Relaxed surfaces of Hf5Pt (P4/mmm)

Miller indices refer to the conventional cell with roughly a = 3.3 Å, c = 11.6 Å. A slab's termination, or an adsorbate's site, needn't be the most stable one. Unless it was free, the lattice is the bulk crystal's, which may come from another functional.

A (001) slab (Hf5Pt), relaxed in RPBE with the first 3 atoms held:
6
Lattice="3.2655 0 0 0 3.2655 0 0 0 24.9668" pbc="T T F"
Hf 1.633 1.633 6.452
Hf 0 0 8.468
Hf 1.633 1.633 10.606
Pt 0 0 12.368
Hf 1.633 1.633 14.098
Hf 0 0 16.091

A (001) slab with O added as an adsorbate (Hf20OPt4), relaxed in RPBE with the first 12 atoms held:
25
Lattice="6.531 0 0 0 6.531 0 0 0 24.9668" pbc="T T F"
Hf 1.633 1.633 6.452
Hf 4.898 1.633 6.452
Hf 1.633 4.898 6.452
Hf 4.898 4.898 6.452
Hf 0 0 8.468
Hf 3.265 0 8.468
Hf 0 3.265 8.468
Hf 3.265 3.265 8.468
Hf 1.633 1.633 10.606
Hf 4.898 1.633 10.606
Hf 1.633 4.898 10.606
Hf 4.898 4.898 10.606
Pt 3.268 3.268 12.397
Pt 6.529 3.266 12.381
Pt 3.266 6.529 12.381
Pt 6.529 6.529 12.396
Hf 1.633 1.633 14.108
Hf 4.898 1.633 14.144
Hf 1.633 4.898 14.144
Hf 4.898 4.898 14.136
Hf 0.017 0.017 16.154
Hf 3.248 0.018 16.154
Hf 0.018 3.248 16.154
Hf 3.248 3.248 16.153
O 1.633 1.633 16.584

A (001) slab with O added as an adsorbate (Hf20OPt4), relaxed in RPBE with the first 12 atoms held:
25
Lattice="6.531 0 0 0 6.531 0 0 0 24.9668" pbc="T T F"
Hf 0 0 6.377
Hf 3.265 0 6.377
Hf 0 3.265 6.377
Hf 3.265 3.265 6.377
Hf 1.633 1.633 8.371
Hf 4.898 1.633 8.371
Hf 1.633 4.898 8.371
Hf 4.898 4.898 8.371
Pt 0 0 10.118
Pt 3.265 0 10.118
Pt 0 3.265 10.118
Pt 3.265 3.265 10.118
Hf 1.629 1.629 11.871
Hf 4.902 1.629 11.871
Hf 1.629 4.902 11.871
Hf 4.902 4.902 11.871
Hf 0 0 13.967
Hf 3.265 0 14.024
Hf 0 3.265 14.024
Hf 3.265 3.265 14.036
Hf 1.611 1.611 16.082
Hf 4.92 1.611 16.082
Hf 1.611 4.92 16.082
Hf 4.92 4.92 16.082
O 0 0 16.481

A (001) slab with O2H added as an adsorbate (HHf20O2Pt4), relaxed in RPBE with the first 12 atoms held:
27
Lattice="6.531 0 0 0 6.531 0 0 0 24.9668" pbc="T T F"
Hf 0 0 6.377
Hf 3.265 0 6.377
Hf 0 3.265 6.377
Hf 3.265 3.265 6.377
Hf 1.633 1.633 8.371
Hf 4.898 1.633 8.371
Hf 1.633 4.898 8.371
Hf 4.898 4.898 8.371
Pt 0 0 10.118
Pt 3.265 0 10.118
Pt 0 3.265 10.118
Pt 3.265 3.265 10.118
Hf 1.633 1.633 11.868
Hf 4.898 1.633 11.868
Hf 1.629 4.895 11.873
Hf 4.901 4.895 11.873
Hf 0 3.28 13.998
Hf 3.265 3.309 13.988
Hf 0 6.525 13.966
Hf 3.265 6.487 13.994
Hf 1.603 4.876 16.14
Hf 4.926 4.875 16.139
Hf 1.551 1.638 16.203
Hf 4.983 1.637 16.202
O 0.001 1.545 17.433
O 6.529 4.991 17.594
H 6.529 5.672 18.292
